Relaxed point defects in ZnGeO3 (R-3)

Each is one defect in a periodic cell, named by the atoms that it adds and removes. Nearby atoms may have rearranged, and its site needn't be the most stable one. Unless it was free, the lattice is the bulk crystal's, which may come from another functional.

One interstitial Ga atom (GaGe16O48Zn16, charge +3), loosely relaxed in r2SCAN:
81
Lattice="-4.9664 -8.602 0 -9.9327 0 0 -4.9664 -2.8673 -9.2344" pbc="T T T"
Ge -14.904 -8.624 -9.067
Ge -9.935 -8.637 -9.111
Ge -12.43 -4.319 -9.112
Ge -7.443 -4.313 -9.108
Ge -9.935 -5.755 -9.026
O -13.924 -9.951 -8.177
O -8.944 -9.937 -8.206
O -16.541 -8.804 -8.177
O -11.567 -8.776 -8.241
O -14.241 -7.113 -8.181
O -6.502 -5.655 -8.235
O -14.052 -4.523 -8.207
O -11.742 -2.832 -8.237
O -6.809 -2.805 -8.204
O -9.301 -7.19 -8.089
O -11.495 -5.592 -8.087
O -9.013 -4.488 -8.083
Zn -4.967 -2.888 -7.651
Zn -12.433 -7.218 -7.363
Zn -7.426 -7.184 -7.362
Zn -9.959 -2.861 -7.362
Zn -12.453 -10.061 -6.5
Zn -17.378 -10.023 -6.5
Zn -14.883 -5.773 -6.5
Zn -9.937 -5.746 -6.21
O -10.574 -10.05 -5.778
O -5.896 -4.15 -5.778
O -13.349 -3.047 -5.777
O -15.568 -10.128 -5.682
O -13.267 -8.437 -5.685
O -15.882 -7.288 -5.685
O -10.931 -7.299 -5.661
O -8.096 -5.832 -5.658
O -10.79 -4.114 -5.658
O -8.31 -8.462 -5.625
O -13.101 -5.805 -5.625
O -8.408 -2.984 -5.627
Ge -14.904 -8.617 -4.796
Ge -9.943 -8.6 -4.757
Ge -12.411 -4.319 -4.752
Ge -7.465 -4.324 -4.754
Ge -4.976 -2.88 -4.835
Ge -12.422 -7.189 -4.463
Ge -7.451 -7.179 -4.461
Ge -9.946 -2.879 -4.46
O -6.447 -8.442 -3.552
O -4.134 -4.155 -3.573
O -6.49 -2.966 -3.577
O -4.29 -1.52 -3.571
O -11.413 -8.521 -3.54
O -14.015 -7.424 -3.55
O -9.082 -7.39 -3.534
O -11.79 -5.67 -3.533
O -6.803 -5.64 -3.536
O -8.943 -4.185 -3.533
O -11.601 -3.085 -3.536
O -9.355 -1.378 -3.548
Zn -4.969 -5.875 -2.839
Zn -9.939 -5.747 -2.784
Zn -7.569 -1.386 -2.839
Zn -2.382 -1.379 -2.84
Ga -4.972 -2.883 -2.315
Zn -14.904 -8.621 -1.844
Zn -9.941 -8.493 -1.802
Zn -12.311 -4.382 -1.792
Zn -7.562 -4.393 -1.789
O -13.051 -8.703 -1.098
O -8.11 -8.734 -1.092
O -5.829 -6.982 -1.097
O -10.826 -6.949 -1.078
O -13.429 -5.853 -1.092
O -8.463 -5.933 -1.079
O -10.525 -4.392 -1.08
O -5.653 -4.249 -1.062
O -3.454 -2.802 -1.054
O -8.274 -2.687 -1.094
O -10.933 -1.585 -1.095
O -5.809 -1.613 -1.055
Ge -12.419 -7.184 -0.168
Ge -7.458 -7.195 -0.168
Ge -9.93 -2.891 -0.169
